Relaxed structures from a DFT study of one He atom in amorphous SiOCN with 11% H (modelled as Si40O40N18C10H14)

They can include metastable forms, forms that only their symmetry keeps from distorting, and reference structures, such as a clean host or a free molecule. Many lattices were held, and may come from another functional. Learned potentials proposed many of the starting structures, and made any amorphous part.

A cell of the film with one added He (10 C, 14 H, 1 He, 18 N, 40 O and 40 Si atoms), relaxed in r2SCAN+rVV10:
123
Lattice="11.2097 -0.1051 0.1623 -0.1026 11.5566 -0.0833 0.1609 -0.0828 11.475" pbc="T T T"
Si 4.415 4.337 0.142
H 6.247 1.793 0.168
Si 5.139 7.045 0.174
C 6.14 0.712 0.355
O 10.262 9.035 0.442
Si 0.53 9.811 0.435
O 11.198 1.136 0.498
Si 3.439 9.251 0.476
Si 8.215 7.187 0.593
N 1.826 8.697 0.607
C 6.68 6.145 0.73
Si 7.91 0.307 0.94
Si 4.333 0.557 0.946
H 0.296 3.703 1.03
O 4.483 8.177 1.12
O 8.798 1.656 1.3
O 3.819 10.604 1.314
H 1.664 8.121 1.435
Si 10.385 1.658 1.775
N 0.028 3.227 1.888
N 4.837 4.231 1.885
O 0.497 10.393 1.985
O 8.852 7.177 2.052
O 4.058 1.675 2.16
O 7.772 10.914 2.189
Si 6.14 5.332 2.281
N 7.612 4.619 2.834
Si 4.484 3.002 3.094
Si 8.743 5.927 3.071
N 10.481 0.714 3.193
O 10.153 5.222 3.175
O 5.786 6.454 3.441
Si 11.176 4.018 3.469
Si 10.868 10.682 3.475
O 6.868 8.888 3.559
Si 7.892 10.145 3.607
O 5.938 2.772 3.829
O 8.392 2.053 3.935
O 1.139 5.042 3.93
H 0.755 7.934 3.871
N 9.537 9.604 3.87
Si 7.437 3.359 3.997
He 3.428 8.996 4.16
Si 6.673 7.489 4.36
Si 9.851 1.61 4.484
H 2.364 2.986 4.519
O 10.752 2.954 4.631
C 8.418 6.846 4.574
C 3.402 3.284 4.725
O 0.558 10.905 4.722
C 0.266 7.697 4.827
Si 9.671 8.202 4.928
O 7.411 11.02 4.919
H 3.806 2.424 5.293
Si 0.596 5.904 5.259
N 7.878 4.037 5.5
H 0.758 8.346 5.568
O 5.876 7.791 5.734
Si 8.695 5.537 5.78
N 9.789 0.611 5.866
O 4.101 5.958 6.005
Si 3.178 4.615 6.174
N 10.357 5.236 6.185
Si 8.196 0.182 6.298
O 1.735 5.416 6.309
Si 11.282 -0.123 6.371
O 9.163 8.646 6.429
O 7.397 1.566 6.641
O 0.817 1.279 6.828
Si 4.84 7.168 6.811
Si 7.767 3.128 6.947
O 7.937 6.109 7.062
O 0.046 10.42 7.313
O 4.111 8.42 7.548
O 8.245 10.798 7.527
O 3.33 3.832 7.636
H 3.242 11.312 7.582
Si 10.501 4.47 7.719
H 1.574 7.624 7.812
Si 8.618 9.231 7.833
N 9.19 3.371 7.902
N 6.56 3.866 7.927
O 0.556 3.638 7.969
O 5.501 6.344 8.02
Si 6.881 5.543 8.131
Si 0.608 2.04 8.27
O 7.178 8.711 8.437
N 3.147 10.854 8.481
C 1.633 8.298 8.673
Si 3.27 9.17 8.747
Si 0.287 9.553 8.732
O 10.553 5.701 8.813
O 4.766 2.098 8.997
Si 3.313 2.898 9.003
N 2.067 1.701 9.066
C 9.794 8.685 9.19
Si 6.158 2.868 9.263
O 7.508 1.916 9.429
N 10.416 1.525 9.454
Si 9.016 2.6 9.464
C 7.75 6.17 9.569
Si 9.539 6.714 9.564
H 1.489 7.68 9.573
Si 2.49 0.199 9.836
Si 7.033 7.846 9.797
O 5.507 7.698 10.225
C 0.764 10.742 10.203
O 3.718 9.367 10.336
N 6 3.886 10.639
Si 10.677 0.324 10.69
H 6.265 0.198 10.814
C 3.095 3.586 10.752
N 8.809 3.763 10.755
H 2.397 4.435 10.759
Si 9.261 9.41 10.845
Si 7.417 4.865 10.862
H 9.662 4.244 11.044
O 3.443 0.646 11.13
N 9.054 11.105 11.064
H 2.597 2.749 11.243
O 9.685 6.498 11.205
N 7.857 8.514 11.222
O 4.182 5.832 11.447

A cell of the film with one added He (10 C, 14 H, 1 He, 18 N, 40 O and 40 Si atoms), relaxed in r2SCAN+rVV10:
123
Lattice="11.2097 -0.1051 0.1623 -0.1026 11.5566 -0.0833 0.1609 -0.0828 11.475" pbc="T T T"
H 6.261 1.807 0.189
Si 4.43 4.351 0.166
Si 5.154 7.06 0.197
C 6.155 0.726 0.377
O 0.004 1.257 0.358
O 10.278 9.049 0.464
Si 3.454 9.266 0.498
Si 0.545 9.826 0.457
Si 8.23 7.202 0.615
N 1.841 8.711 0.626
C 6.696 6.159 0.753
Si 7.926 0.322 0.962
Si 4.347 0.571 0.969
H 0.309 3.72 1.053
O 4.497 8.192 1.143
O 8.813 1.671 1.322
O 3.832 10.618 1.337
H 1.679 8.129 1.449
Si 10.401 1.673 1.797
N 0.043 3.243 1.911
N 4.852 4.245 1.908
O 0.512 10.407 2.007
O 8.868 7.191 2.075
O 4.073 1.687 2.184
O 7.788 10.93 2.211
Si 6.155 5.347 2.304
N 7.627 4.633 2.857
Si 4.499 3.016 3.117
Si 8.758 5.942 3.094
N 10.497 0.729 3.215
O 10.168 5.237 3.199
Si 11.191 4.033 3.492
O 5.801 6.469 3.463
Si 10.884 10.697 3.497
O 6.884 8.903 3.58
Si 7.907 10.16 3.629
O 5.953 2.785 3.852
H 0.776 7.954 3.9
N 9.553 9.619 3.892
O 8.407 2.067 3.958
Si 7.452 3.373 4.019
O 1.154 5.057 3.953
Si 6.688 7.504 4.381
Si 9.866 1.624 4.507
H 2.38 3.001 4.543
C 8.433 6.861 4.597
O 10.767 2.969 4.654
C 3.418 3.299 4.748
O 0.574 10.919 4.745
He 3.858 10.997 4.825
C 0.282 7.713 4.852
O 7.427 11.034 4.941
Si 9.687 8.217 4.951
H 3.821 2.44 5.317
Si 0.611 5.92 5.282
N 7.893 4.052 5.523
H 0.769 8.359 5.599
Si 8.71 5.552 5.802
O 5.889 7.808 5.755
N 9.804 0.625 5.888
O 4.115 5.974 6.028
Si 0.088 -0.004 6.231
Si 3.193 4.631 6.196
N 10.372 5.252 6.208
Si 8.212 0.197 6.321
O 1.75 5.431 6.332
O 9.178 8.661 6.451
O 7.412 1.58 6.664
Si 4.855 7.184 6.832
O 0.832 1.294 6.85
Si 7.781 3.143 6.969
O 7.952 6.124 7.085
O 0.061 10.435 7.335
O 4.127 8.436 7.57
O 8.26 10.812 7.55
H 3.26 11.328 7.604
O 3.345 3.848 7.658
Si 10.515 4.485 7.742
H 1.591 7.64 7.834
N 9.204 3.386 7.924
N 6.575 3.881 7.95
Si 8.633 9.245 7.856
O 0.571 3.653 7.99
O 5.516 6.36 8.04
Si 6.896 5.558 8.153
Si 0.623 2.055 8.292
O 7.194 8.726 8.459
N 3.162 10.87 8.502
C 1.649 8.313 8.695
O 10.568 5.716 8.836
Si 3.286 9.187 8.769
Si 0.302 9.568 8.755
O 4.781 2.113 9.02
Si 3.328 2.914 9.025
N 2.082 1.717 9.088
C 9.809 8.7 9.212
Si 6.173 2.883 9.285
N 10.431 1.54 9.476
O 7.523 1.931 9.451
Si 9.03 2.615 9.486
C 7.765 6.185 9.592
Si 9.554 6.729 9.586
H 1.506 7.696 9.595
Si 7.048 7.86 9.819
Si 2.506 0.215 9.858
O 5.522 7.712 10.248
C 0.779 10.757 10.225
O 3.735 9.384 10.358
Si 10.693 0.339 10.713
N 6.014 3.901 10.661
H 6.279 0.212 10.837
C 3.109 3.602 10.775
N 8.824 3.778 10.777
H 2.412 4.45 10.782
Si 7.432 4.88 10.884
Si 9.276 9.425 10.867
H 9.676 4.26 11.065
N 9.069 11.12 11.086
O 3.459 0.662 11.153
O 9.7 6.512 11.227
N 7.872 8.529 11.244
H 2.612 2.765 11.265
O 4.197 5.847 11.473

A cell of the film with one added He (10 C, 14 H, 1 He, 18 N, 40 O and 40 Si atoms), relaxed in r2SCAN+rVV10:
123
Lattice="11.2097 -0.1051 0.1623 -0.1026 11.5566 -0.0833 0.1609 -0.0828 11.475" pbc="T T T"
H 6.261 1.786 0.184
Si 4.424 4.328 0.157
Si 5.15 7.036 0.191
C 6.15 0.705 0.369
O -0.004 1.23 0.353
Si 0.542 9.806 0.449
O 10.276 9.025 0.456
Si 3.456 9.247 0.491
Si 8.226 7.176 0.609
N 1.842 8.697 0.625
C 6.691 6.134 0.747
Si 7.919 0.296 0.954
Si 4.344 0.551 0.962
H 0.311 3.682 1.047
He 1.111 5.86 1.014
O 4.498 8.172 1.135
O 8.806 1.645 1.315
O 3.836 10.597 1.332
H 1.683 8.136 1.463
Si 10.393 1.646 1.792
N 0.035 3.214 1.906
N 4.846 4.222 1.9
O 0.505 10.384 2.001
O 8.864 7.165 2.068
O 4.066 1.666 2.177
O 7.781 10.902 2.203
Si 6.15 5.322 2.297
N 7.621 4.607 2.85
Si 4.492 2.994 3.11
Si 8.752 5.916 3.087
N 10.486 0.702 3.209
O 10.161 5.21 3.194
Si 11.184 4.005 3.486
O 5.795 6.444 3.456
Si 10.877 10.671 3.491
O 6.879 8.877 3.573
Si 7.901 10.134 3.622
O 5.946 2.763 3.846
O 1.148 5.028 3.947
H 0.766 7.923 3.886
N 9.547 9.593 3.885
O 8.398 2.041 3.951
Si 7.446 3.349 4.012
Si 6.683 7.479 4.374
Si 9.857 1.598 4.5
H 2.373 2.979 4.535
O 10.758 2.942 4.648
C 8.427 6.835 4.59
C 3.411 3.276 4.74
O 0.567 10.894 4.738
C 0.276 7.686 4.842
Si 9.681 8.191 4.943
O 7.421 11.009 4.934
H 3.815 2.416 5.308
Si 0.605 5.893 5.274
N 7.888 4.026 5.516
H 0.767 8.334 5.584
O 5.885 7.783 5.748
Si 8.705 5.526 5.796
N 9.797 0.6 5.883
O 4.11 5.95 6.021
Si 3.188 4.607 6.189
N 10.367 5.226 6.201
Si 8.205 0.171 6.314
O 1.745 5.407 6.325
Si 11.291 -0.134 6.387
O 9.175 8.634 6.445
O 7.406 1.555 6.658
O 0.826 1.268 6.843
Si 4.851 7.159 6.826
Si 7.776 3.117 6.963
O 7.947 6.099 7.078
O 0.056 10.409 7.328
O 8.255 10.786 7.543
O 3.341 3.822 7.65
O 4.124 8.412 7.564
H 3.258 11.305 7.599
Si 10.51 4.46 7.735
H 1.588 7.614 7.831
Si 8.629 9.219 7.849
N 9.199 3.361 7.918
N 6.57 3.856 7.943
O 0.566 3.627 7.982
O 5.512 6.334 8.034
Si 6.892 5.533 8.147
Si 0.618 2.03 8.285
O 7.19 8.699 8.452
N 3.159 10.846 8.497
C 1.646 8.29 8.691
Si 0.298 9.543 8.748
O 10.565 5.69 8.831
Si 3.283 9.163 8.763
O 4.777 2.087 9.011
Si 3.324 2.888 9.016
N 2.078 1.692 9.08
C 9.805 8.675 9.206
Si 6.168 2.858 9.278
O 7.518 1.906 9.444
N 10.426 1.515 9.469
Si 9.025 2.591 9.48
C 7.761 6.159 9.585
Si 9.55 6.703 9.58
H 1.502 7.674 9.591
Si 7.044 7.834 9.812
Si 2.5 0.191 9.851
O 5.519 7.686 10.24
C 0.775 10.734 10.217
O 3.734 9.36 10.351
Si 10.686 0.314 10.705
N 6.009 3.878 10.654
H 6.273 0.193 10.829
C 3.106 3.579 10.763
N 8.818 3.752 10.772
H 2.411 4.428 10.762
Si 7.427 4.855 10.878
Si 9.272 9.399 10.861
O 3.452 0.638 11.147
H 9.671 4.231 11.064
N 9.063 11.095 11.078
O 9.696 6.487 11.221
N 7.869 8.503 11.237
H 2.604 2.745 11.255
O 4.191 5.824 11.467

A cell of the film with one added He (10 C, 14 H, 1 He, 18 N, 40 O and 40 Si atoms), relaxed in r2SCAN+rVV10:
123
Lattice="11.2097 -0.1051 0.1623 -0.1026 11.5566 -0.0833 0.1609 -0.0828 11.475" pbc="T T T"
Si 4.4 4.377 0.126
H 6.228 1.833 0.153
Si 5.122 7.086 0.156
C 6.122 0.752 0.34
O 10.244 9.078 0.424
Si 0.512 9.853 0.416
O 11.18 1.181 0.478
Si 3.421 9.291 0.46
Si 8.198 7.229 0.574
N 1.807 8.736 0.587
C 6.664 6.186 0.712
Si 7.894 0.348 0.922
Si 4.314 0.596 0.933
H 0.283 3.744 1.01
O 4.465 8.216 1.103
O 8.781 1.698 1.283
O 3.798 10.643 1.3
H 1.643 8.157 1.412
Si 10.369 1.701 1.756
N 0.013 3.27 1.869
N 4.822 4.271 1.869
O 8.833 7.221 2.034
O 0.481 10.438 1.964
O 4.04 1.712 2.149
O 7.76 10.954 2.17
Si 6.126 5.373 2.264
N 7.598 4.66 2.817
Si 4.468 3.042 3.079
Si 8.728 5.97 3.052
N 10.466 0.758 3.175
O 10.141 5.269 3.15
Si 11.16 4.062 3.449
O 5.771 6.496 3.423
O 6.857 8.929 3.541
Si 10.855 10.726 3.456
Si 7.88 10.185 3.589
O 5.923 2.814 3.814
O 8.375 2.093 3.917
O 1.124 5.085 3.913
H 0.753 7.986 3.868
N 9.526 9.646 3.852
Si 7.422 3.401 3.979
Si 6.659 7.53 4.342
Si 9.835 1.653 4.466
H 2.352 3.018 4.509
O 10.733 3 4.61
C 8.405 6.888 4.557
C 3.388 3.324 4.711
O 0.546 10.95 4.703
C 0.254 7.741 4.817
Si 9.659 8.244 4.911
O 7.4 11.062 4.9
He 4.171 11.155 4.934
Si 0.581 5.946 5.242
H 3.799 2.468 5.28
N 7.863 4.078 5.482
H 0.738 8.385 5.568
O 5.858 7.834 5.715
N 9.776 0.655 5.848
Si 8.68 5.578 5.762
O 4.084 5.999 5.988
Si 3.162 4.656 6.158
N 10.342 5.279 6.168
Si 8.184 0.224 6.28
O 1.719 5.456 6.293
Si 11.27 -0.08 6.352
O 9.146 8.688 6.411
O 7.381 1.607 6.622
O 0.804 1.322 6.81
Si 4.824 7.209 6.793
Si 7.751 3.169 6.929
O 7.92 6.151 7.043
O 0.032 10.462 7.293
O 4.096 8.46 7.532
O 8.23 10.84 7.509
O 3.314 3.874 7.62
H 3.234 11.356 7.569
Si 10.484 4.512 7.702
H 1.56 7.664 7.797
Si 8.601 9.273 7.815
N 9.173 3.413 7.884
N 6.544 3.906 7.909
O 0.539 3.68 7.952
O 5.485 6.384 8.001
Si 6.865 5.583 8.113
Si 0.593 2.082 8.252
O 7.161 8.753 8.418
N 3.133 10.896 8.466
C 1.617 8.34 8.657
Si 3.254 9.212 8.731
Si 0.271 9.595 8.714
O 10.536 5.744 8.795
N 2.051 1.743 9.05
O 4.75 2.139 8.981
Si 3.297 2.94 8.987
Si 6.142 2.909 9.245
C 9.777 8.728 9.171
N 10.399 1.566 9.434
O 7.491 1.957 9.41
Si 8.999 2.642 9.445
Si 9.522 6.756 9.546
C 7.734 6.211 9.551
H 1.473 7.725 9.558
Si 2.473 0.241 9.82
Si 7.015 7.887 9.778
O 5.49 7.737 10.207
C 0.747 10.784 10.185
O 3.702 9.408 10.32
N 5.984 3.927 10.621
Si 10.66 0.366 10.671
C 3.079 3.626 10.737
N 8.793 3.805 10.737
H 2.381 4.474 10.745
H 6.246 0.238 10.799
Si 7.401 4.907 10.844
Si 9.243 9.452 10.826
H 9.646 4.284 11.026
N 9.036 11.148 11.044
O 3.424 0.687 11.117
H 2.583 2.788 11.227
O 9.668 6.54 11.187
N 7.84 8.556 11.202
O 4.165 5.872 11.432

A cell of the film with one added He (10 C, 14 H, 1 He, 18 N, 40 O and 40 Si atoms), relaxed in r2SCAN+rVV10:
123
Lattice="11.5978 0.2171 0.1081 0.2184 11.4868 0.0479 0.108 0.0469 11.7764" pbc="T T T"
O 9.171 3.064 0.126
Si 2.881 4.269 0.179
Si 7.193 6.726 0.248
Si 4.694 10.045 0.152
N 6.403 10.643 0.165
O 1.504 5.132 0.387
Si 4.387 6.971 0.368
O 4.775 1.92 0.685
N 8.313 5.537 0.772
O 11.502 2.364 0.936
Si 6.086 2.788 1.072
O 5.849 6.914 1.167
O 3.05 7.169 1.21
O 7.145 1.569 1.38
Si 0.527 5.581 1.629
O 4.049 9.765 1.624
Si 7.108 11.445 1.595
O 3.197 3.74 1.683
O 11.708 7.379 1.779
N 10.837 4.686 2.023
O 8.606 10.897 2.068
Si 9.166 5.112 2.188
O 5.793 3.837 2.303
Si 11.364 3.077 2.438
O 8.382 3.803 2.785
Si 2.775 6.883 2.772
O 10.827 9.468 2.859
O 6.12 11.251 2.882
Si 0.361 8.106 3.014
O 1.227 2.8 3.059
Si 2.417 3.93 3.087
C 1.598 5.524 3.101
O 8.157 8.607 3.059
Si 9.242 9.839 3.123
N 2.097 8.442 3.223
Si 3.514 9.528 3.171
O 4.614 1.958 3.337
O 9.238 6.324 3.257
O 4.243 6.44 3.286
H 2.472 0.391 3.433
H 5.859 9.212 3.526
O 10.352 2.448 3.554
Si 5.069 3.457 3.724
Si 4.838 0.47 3.873
Si 8.222 7.294 4.039
C 3.374 11.172 3.968
Si 8.883 2.983 4.11
C 5.021 8.852 4.129
N 3.581 4.072 4.336
N 6.833 6.364 4.444
Si 5.233 7.068 4.414
H 7.988 0.659 4.475
O 11.635 7.445 4.514
Si 0.774 5.772 4.702
O 9.359 10.339 4.689
C 8.124 1.578 5.041
H 3.059 11.056 5.012
N 6.141 3.589 5.051
H 5.09 9.382 5.09
O 5.521 0.744 5.337
N 8.743 4.262 5.307
O 11.382 4.798 5.331
O 8.83 7.924 5.395
Si 7.164 4.953 5.521
Si 3.49 5.098 5.75
H 8.922 1.348 5.765
Si 6.481 2.007 5.801
O 1.973 5.715 5.829
N 4.523 6.489 5.868
Si 9.376 9.341 5.983
Si 10.068 4.624 6.281
H 11.789 8.719 6.407
O 9.759 6.07 6.879
O 6.486 8.128 6.927
O 3.983 4.19 7.013
C 10.872 8.85 6.983
O 8.312 9.933 7.09
Si 5.528 6.829 7.206
N 6.097 2.345 7.446
C 6.697 5.367 7.36
O 10.15 3.467 7.452
Si 5.466 3.965 7.702
Si 10.309 7.266 7.837
H 11.054 9.588 7.776
Si 7.532 8.815 7.993
O 4.724 7.313 8.559
N 11.448 6.37 8.8
C 8.742 7.636 8.78
Si 6.64 1.656 8.942
Si 9.491 3.216 8.947
Si 7.804 5.975 8.911
H 0.777 6.535 8.869
O 8.065 2.453 9.082
H 11.553 2.165 9.331
O 5.11 4.148 9.263
O 7.355 11.643 9.262
N 6.584 9.259 9.375
C 9.031 4.84 9.732
Si 5.587 7.931 9.833
H 9.758 10.622 9.76
O 5.339 1.713 9.914
N 10.697 2.316 9.861
H 2.746 3.115 9.956
Si 10.605 5.761 10.181
C 6.59 6.38 10.321
Si 7.367 10.457 10.392
Si 9.203 8.247 10.543
Si 5.593 4.871 10.616
C 9.232 10.095 10.56
N 3 2.894 10.921
O 11.334 4.584 11.036
O 10.353 7.162 11.03
Si 4.188 1.592 11.057
H 2.92 11.225 11.081
N 4.668 8.474 11.166
N 3.917 11.406 11.179
He 1.353 9.044 11.29
Si 10.835 3.052 11.413
Si 8.297 4.298 11.386
N 6.658 3.783 11.479
N 4.216 5.432 11.453
H 9.607 10.455 11.526
O 8.093 8.158 11.774

A cell of the film with one added He (10 C, 14 H, 1 He, 18 N, 40 O and 40 Si atoms), relaxed in r2SCAN+rVV10:
123
Lattice="11.5978 0.2171 0.1081 0.2184 11.4868 0.0479 0.108 0.0469 11.7764" pbc="T T T"
O 9.177 3.057 0.122
Si 4.703 10.038 0.148
Si 2.888 4.263 0.173
Si 7.199 6.718 0.242
N 6.41 10.637 0.161
O 1.511 5.126 0.381
Si 4.393 6.965 0.361
O 4.782 1.911 0.68
N 8.319 5.53 0.768
O 11.506 2.356 0.933
Si 6.093 2.781 1.066
O 5.855 6.905 1.16
O 3.056 7.162 1.205
O 7.152 1.563 1.372
Si 0.535 5.576 1.624
O 4.06 9.756 1.62
Si 7.116 11.439 1.59
O 3.206 3.736 1.676
O 11.719 7.375 1.772
N 10.844 4.681 2.018
O 8.614 10.89 2.064
Si 9.173 5.106 2.183
O 5.801 3.831 2.297
Si 11.372 3.072 2.433
O 8.391 3.796 2.781
Si 2.783 6.878 2.767
O 10.835 9.462 2.857
O 6.128 11.246 2.876
Si 0.37 8.1 3.009
O 1.236 2.795 3.054
Si 2.426 3.925 3.081
C 1.606 5.518 3.096
O 8.165 8.602 3.056
Si 9.251 9.834 3.12
N 2.106 8.436 3.219
Si 3.522 9.522 3.167
O 4.62 1.952 3.331
O 9.245 6.319 3.251
O 4.252 6.435 3.28
H 2.481 0.386 3.421
H 5.868 9.212 3.529
O 10.362 2.445 3.552
Si 5.078 3.451 3.719
Si 4.846 0.465 3.868
Si 8.23 7.288 4.035
C 3.381 11.167 3.959
Si 8.892 2.978 4.106
C 5.028 8.848 4.128
N 3.59 4.067 4.33
N 6.841 6.359 4.439
Si 5.241 7.063 4.409
H 7.999 0.654 4.473
O 11.642 7.438 4.509
Si 0.782 5.766 4.697
O 9.37 10.332 4.685
C 8.134 1.573 5.037
N 6.15 3.584 5.046
H 3.062 11.053 5.002
H 5.093 9.374 5.091
O 5.529 0.738 5.331
N 8.752 4.258 5.302
O 11.39 4.792 5.326
O 8.84 7.916 5.392
Si 7.173 4.947 5.516
Si 3.499 5.092 5.744
H 8.931 1.344 5.763
Si 6.489 2 5.796
O 1.981 5.709 5.823
N 4.532 6.482 5.863
Si 9.385 9.334 5.979
Si 10.077 4.618 6.278
H 11.798 8.713 6.404
O 9.77 6.062 6.879
O 6.494 8.122 6.923
O 3.991 4.182 7.006
C 10.881 8.843 6.979
O 8.321 9.926 7.086
Si 5.535 6.823 7.201
N 6.105 2.339 7.441
O 10.157 3.458 7.447
C 6.705 5.361 7.355
He 3.999 10.781 7.642
Si 5.474 3.959 7.696
Si 10.319 7.26 7.835
H 11.063 9.582 7.772
Si 7.54 8.81 7.988
O 4.732 7.305 8.555
N 11.458 6.366 8.798
C 8.75 7.629 8.775
Si 6.646 1.649 8.937
Si 9.498 3.208 8.942
Si 7.811 5.968 8.906
H 0.784 6.536 8.878
O 8.072 2.445 9.078
H 11.56 2.158 9.327
O 5.117 4.142 9.257
O 7.36 11.636 9.256
N 6.594 9.253 9.372
C 9.038 4.832 9.728
Si 5.595 7.925 9.828
H 9.767 10.616 9.759
O 5.346 1.707 9.91
N 10.704 2.309 9.856
H 2.749 3.106 9.952
Si 10.611 5.753 10.177
C 6.597 6.373 10.315
Si 7.375 10.451 10.388
Si 9.209 8.241 10.539
Si 5.6 4.865 10.61
C 9.24 10.089 10.558
N 3.007 2.886 10.916
O 11.339 4.576 11.032
O 10.358 7.153 11.026
Si 4.195 1.585 11.053
H 2.931 11.213 11.057
N 4.673 8.468 11.159
N 3.925 11.399 11.175
Si 10.841 3.044 11.409
Si 8.303 4.291 11.381
N 4.221 5.427 11.445
N 6.663 3.776 11.473
H 9.612 10.449 11.525
O 8.101 8.15 11.77

A cell of the film with one added He (10 C, 14 H, 1 He, 18 N, 40 O and 40 Si atoms), relaxed in r2SCAN+rVV10:
123
Lattice="11.5978 0.2171 0.1081 0.2184 11.4868 0.0479 0.108 0.0469 11.7764" pbc="T T T"
O 9.179 3.051 0.12
Si 4.701 10.03 0.146
Si 2.889 4.252 0.173
Si 7.199 6.711 0.241
N 6.408 10.629 0.158
O 1.512 5.115 0.379
Si 4.394 6.955 0.362
O 4.783 1.905 0.677
N 8.32 5.523 0.765
O 11.509 2.351 0.929
Si 6.093 2.773 1.065
O 5.856 6.899 1.161
O 3.056 7.154 1.203
O 7.152 1.554 1.373
Si 0.535 5.567 1.62
O 4.056 9.751 1.618
Si 7.115 11.43 1.587
O 3.203 3.721 1.676
O 11.72 7.367 1.769
N 10.844 4.673 2.015
O 8.614 10.881 2.059
Si 9.172 5.099 2.181
O 5.8 3.824 2.295
Si 11.371 3.064 2.43
O 8.389 3.79 2.778
Si 2.782 6.869 2.765
O 10.834 9.453 2.856
O 6.128 11.235 2.875
Si 0.369 8.091 3.008
O 1.233 2.786 3.054
Si 2.423 3.915 3.08
C 1.605 5.509 3.094
O 8.164 8.592 3.052
Si 9.249 9.825 3.116
N 2.104 8.427 3.217
Si 3.52 9.513 3.165
O 4.625 1.942 3.328
O 9.244 6.31 3.25
O 4.25 6.424 3.279
H 2.481 0.378 3.425
O 10.359 2.436 3.548
H 5.866 9.199 3.521
Si 5.078 3.443 3.716
Si 4.848 0.455 3.866
Si 8.228 7.28 4.032
C 3.382 11.158 3.961
Si 8.889 2.97 4.103
C 5.027 8.837 4.123
N 3.588 4.056 4.328
N 6.84 6.35 4.437
Si 5.24 7.053 4.407
H 7.997 0.646 4.471
O 11.642 7.429 4.507
Si 0.781 5.756 4.695
O 9.364 10.325 4.681
C 8.132 1.566 5.035
N 6.148 3.576 5.044
H 3.067 11.044 5.005
H 5.095 9.366 5.084
O 5.529 0.729 5.33
N 8.75 4.249 5.3
O 11.389 4.782 5.323
O 8.836 7.909 5.389
Si 7.171 4.939 5.515
Si 3.497 5.082 5.742
H 8.929 1.338 5.76
Si 6.488 1.993 5.794
O 1.98 5.699 5.821
N 4.529 6.473 5.861
Si 9.38 9.328 5.976
Si 10.075 4.61 6.275
H 11.795 8.709 6.404
O 9.768 6.055 6.873
O 6.489 8.114 6.92
O 3.989 4.173 7.005
C 10.876 8.838 6.977
O 8.316 9.918 7.082
Si 5.531 6.814 7.2
N 6.104 2.332 7.439
O 10.157 3.451 7.445
C 6.703 5.353 7.353
Si 5.473 3.95 7.696
Si 10.314 7.253 7.831
H 11.055 9.577 7.771
Si 7.536 8.801 7.985
O 4.727 7.298 8.553
N 11.455 6.36 8.793
C 8.746 7.621 8.772
Si 6.646 1.641 8.935
Si 9.498 3.201 8.939
Si 7.809 5.961 8.904
H 0.78 6.532 8.868
O 8.073 2.438 9.075
H 11.56 2.15 9.325
O 5.116 4.133 9.257
O 7.36 11.628 9.254
N 6.589 9.244 9.368
C 9.037 4.825 9.725
Si 5.592 7.916 9.827
H 9.761 10.609 9.752
O 5.345 1.698 9.906
N 10.704 2.303 9.854
H 2.752 3.099 9.949
Si 10.61 5.747 10.172
C 6.596 6.365 10.314
Si 7.372 10.443 10.384
Si 9.206 8.234 10.535
Si 5.601 4.855 10.61
C 9.236 10.081 10.553
He 1.257 8.998 10.707
N 3.007 2.877 10.913
O 11.339 4.572 11.029
O 10.355 7.147 11.022
Si 4.195 1.577 11.05
H 2.925 11.211 11.078
N 4.674 8.459 11.16
N 3.923 11.39 11.172
Si 10.843 3.039 11.406
Si 8.304 4.284 11.379
N 6.666 3.767 11.47
N 4.225 5.414 11.451
H 9.61 10.443 11.519
O 8.098 8.145 11.766
